Relaxed structures from a DFT study of the aqueous cleavage of the Si-O bond of SiF3-OB(OH)3⁻ (a cluster model of borosilicate glass) by water (helped by H3PO4); 3 further explicit waters

They can include metastable forms and fragments. Learned potentials proposed many of the starting structures.

The reactants' complex (1 B, 3 F, 14 H, 12 O, 1 P and 1 Si atoms, charge -1, singlet), relaxed in B3LYP-D4 in a continuum of water:
32
pbc="F F F"
O 1.585 -0.527 -2.135
B 0.182 -0.48 -2.519
O -0.115 -0.919 -3.85
O -0.294 0.979 -2.475
O -0.588 -1.207 -1.487
Si -0.518 -2.346 -0.419
F -0.698 -3.795 -1.069
F 0.837 -2.456 0.405
F -1.693 -2.243 0.648
O -2.703 0.792 0.566
O 1.594 2.258 1.853
P 0.956 1.352 0.722
O 2.191 0.45 0.252
O 0.53 2.249 -0.417
O -0.134 0.469 1.287
O -2.842 1.134 -2.107
O 0.379 -1.079 3.404
O 2.02 0.978 4.11
H 2.161 -0.191 -2.838
H 0.075 -1.861 -3.961
H -1.31 1.056 -2.417
H -1.748 0.676 0.821
H -3.124 -0.049 0.8
H 1.777 1.782 2.726
H 2.033 0.041 -0.653
H 0.061 1.504 -1.664
H -2.845 1.028 -1.115
H -3.202 2.018 -2.276
H 0.831 -1.88 3.098
H 0.162 -0.572 2.574
H 1.499 0.148 3.952
H 2.944 0.692 4.184

The products' complex (1 B, 3 F, 14 H, 12 O, 1 P and 1 Si atoms, charge -1, singlet), relaxed in B3LYP-D4 in a continuum of water:
32
pbc="F F F"
O 1.287 -0.666 -1.442
B 1.202 0.872 -1.065
O -0.207 1.22 -0.965
O 1.879 1.614 -2.079
O 1.862 0.979 0.228
Si -0.8 -1.659 1.673
F -0.047 -2.707 2.775
F -2.239 -2.383 1.949
F -1.549 -0.618 0.553
O 0.147 -2.249 0.408
O -1.257 2.129 2.464
P -0.337 3.257 1.851
O -0.541 4.546 2.548
O -0.689 3.377 0.322
O 1.147 2.744 1.953
O -0.049 -1.405 -3.538
O -0.384 -0.319 2.582
O -1.238 -3.206 -1.888
H 0.796 -0.896 -2.303
H -0.719 0.566 -0.449
H 1.37 1.651 -2.902
H 0.897 -1.258 -0.738
H 0.775 -2.94 0.67
H -0.901 1.184 2.46
H -0.67 -0.721 -3.831
H 1.436 2.042 1.264
H -0.599 -2.069 -3.046
H 2.823 0.882 0.165
H -0.502 2.53 -0.232
H 0.1 -0.502 3.401
H -2.188 -3.095 -1.726
H -0.804 -2.899 -1.063

An intermediate (1 B, 3 F, 14 H, 12 O, 1 P and 1 Si atoms, charge -1, singlet), relaxed in B3LYP-D4 in a continuum of water:
32
pbc="F F F"
O 1.211 2.121 0.797
B -0.107 1.606 1.066
O 0.119 0.351 1.95
O -0.967 2.518 1.742
O -0.758 1.076 -0.19
Si -2.301 0.065 -0.399
F -3.655 -0.898 -0.655
F -3.228 1.385 0.119
F -2.307 0.585 -1.993
O -1.215 -1.347 -0.961
O 2.911 0.536 -0.456
P 2.272 -0.914 -0.574
O 1.29 -0.982 -1.718
O 1.745 -1.334 0.781
O 3.515 -1.816 -1.01
O 0.558 1.548 -2.451
O -2.102 -0.529 1.234
O -0.304 -3.138 0.741
H 1.181 3.028 0.459
H 0.796 -0.289 1.546
H -1.887 2.407 1.456
H -0.296 -1.133 -1.312
H -1.041 -2.061 -0.274
H 2.303 1.192 0.008
H 1.317 2.134 -2.308
H 4.202 -1.91 -0.327
H 0.926 0.636 -2.362
H -0.295 1.351 -1.035
H -0.784 -0.137 1.866
H -2.865 -0.347 1.8
H -0.734 -3.137 1.61
H 0.498 -2.567 0.848

An intermediate (1 B, 3 F, 14 H, 12 O, 1 P and 1 Si atoms, charge -1, singlet), relaxed in B3LYP-D4 in a continuum of water:
32
pbc="F F F"
O 0.459 -2.031 -1.083
B 0.171 -2.188 0.514
O 1.419 -1.899 1.201
O -0.265 -3.529 0.715
O -0.744 -1.121 0.779
Si -2.322 -0.814 0.615
F -2.984 -0.256 -0.767
F -2.776 -2.388 0.187
F -3.252 -0.886 1.951
O -2.047 0.975 1.023
O 1.441 0.278 -1.506
P 1.99 1.249 -0.486
O 3.561 1.343 -0.833
O 1.926 0.616 0.976
O 1.388 2.617 -0.421
O -1.303 2.528 -0.882
O -0.756 0.872 -3.03
O -0.092 1.512 2.689
H 1.058 -2.715 -1.428
H 2.1 -2.571 1.052
H -1.196 -3.614 0.457
H -0.063 0.95 3.478
H -1.782 1.58 0.235
H 0.886 -1.117 -1.277
H 4.045 1.988 -0.289
H 1.825 -0.396 1.034
H -1.272 1.999 -1.715
H -0.343 2.656 -0.672
H 0.083 0.662 -2.552
H -0.479 1.331 -3.836
H -1.349 1.148 1.731
H 0.672 1.222 2.139

An intermediate (1 B, 3 F, 14 H, 12 O, 1 P and 1 Si atoms, charge -1, singlet), relaxed in B3LYP-D4 in a continuum of water:
32
pbc="F F F"
O -1.379 0.253 -1.363
B -1.089 0.588 0.038
O -1.944 -0.361 0.931
O -1.514 1.899 0.428
O 0.316 0.273 0.282
Si 1.482 1.074 1.143
F 1.921 -0.321 1.992
F 2.985 1.108 0.485
F 1.179 2.565 0.283
O -1.185 0.236 3.382
O 1.743 -3.143 -2.848
P 1.185 -1.9 -2.283
O 2.063 -0.645 -2.65
O 1.101 -1.966 -0.703
O -0.282 -1.616 -2.784
O 0.838 1.65 -2.45
O -1.383 -2.855 0.391
O 1.072 1.806 2.59
H -1.748 -1.34 0.754
H -1.729 -0.176 1.902
H -0.825 2.549 0.222
H -0.416 0.835 3.246
H -1.841 0.771 3.856
H -2.276 0.513 -1.619
H 1.622 0.269 -2.555
H 0.805 -1.088 -0.269
H 1.1 2.112 -1.631
H -0.047 1.285 -2.227
H -0.483 -2.787 0.011
H -1.286 -3.407 1.182
H -0.772 -0.91 -2.24
H 0.788 2.728 2.505

An intermediate (1 B, 3 F, 14 H, 12 O, 1 P and 1 Si atoms, charge -1, singlet), relaxed in B3LYP-D4 in a continuum of water:
32
pbc="F F F"
O -1.993 -0.197 1.479
B -0.889 0.667 1.084
O -0.466 1.61 2.118
O -1.197 1.336 -0.178
O 0.334 -0.238 0.854
Si 1.593 -1.064 1.951
F 0.669 -2.407 1.912
F 2.784 -1.859 2.815
F 2.607 -0.927 0.663
O 0.902 3.078 -0.759
O -1.23 -1.978 -3.739
P -0.64 -1.09 -2.711
O 0.712 -0.472 -3.207
O -0.242 -1.809 -1.352
O -1.634 0.059 -2.32
O 2.235 0.801 -1.589
O -2.213 -2.495 0.114
O 1.424 0.094 3.086
H -2.84 0.271 1.441
H -1.203 1.857 2.694
H -0.519 2.015 -0.385
H 0.808 3.772 -1.431
H 1.263 3.526 0.022
H -2.18 -1.678 0.686
H 1.286 0.047 -2.531
H 0.222 -0.728 0.008
H 1.795 1.624 -1.268
H 2.372 0.254 -0.795
H -2.022 -3.239 0.705
H -1.035 -2.178 -0.809
H -1.44 0.568 -1.434
H 0.734 0.78 2.874

An intermediate (1 B, 3 F, 14 H, 12 O, 1 P and 1 Si atoms, charge -1, singlet), relaxed in B3LYP-D4 in a continuum of water:
32
pbc="F F F"
O 1.438 1.948 1.448
B 2.003 1.188 0.329
O 3.334 1.623 0.021
O 2.14 -0.306 0.896
O 1.072 1.218 -0.753
Si 0.239 0.373 -1.854
F -1.046 1.527 -1.86
F 0.393 0.681 -3.46
F 1.462 -0.827 -2.065
O 3.555 -1.823 -0.722
O -0.229 -1.407 1.006
P -0.829 -1.974 -0.283
O -0.19 -3.214 -0.805
O -0.86 -0.797 -1.35
O -2.373 -2.288 -0.059
O -0.813 0.876 2.005
O -2.5 1.855 0.383
O -4.147 -0.353 0.539
H -1.508 1.318 1.372
H 3.631 1.273 -0.83
H 1.256 -0.792 0.96
H 4.41 -1.446 -0.981
H 2.929 -1.559 -1.429
H -2.967 -1.529 0.188
H 2.757 -0.884 0.352
H -0.662 -0.069 1.633
H -3.174 1.137 0.371
H 2.044 1.99 2.203
H -2.022 1.773 -0.473
H 0.084 1.362 1.845
H -4.517 -0.452 1.432
H -4.908 -0.421 -0.06
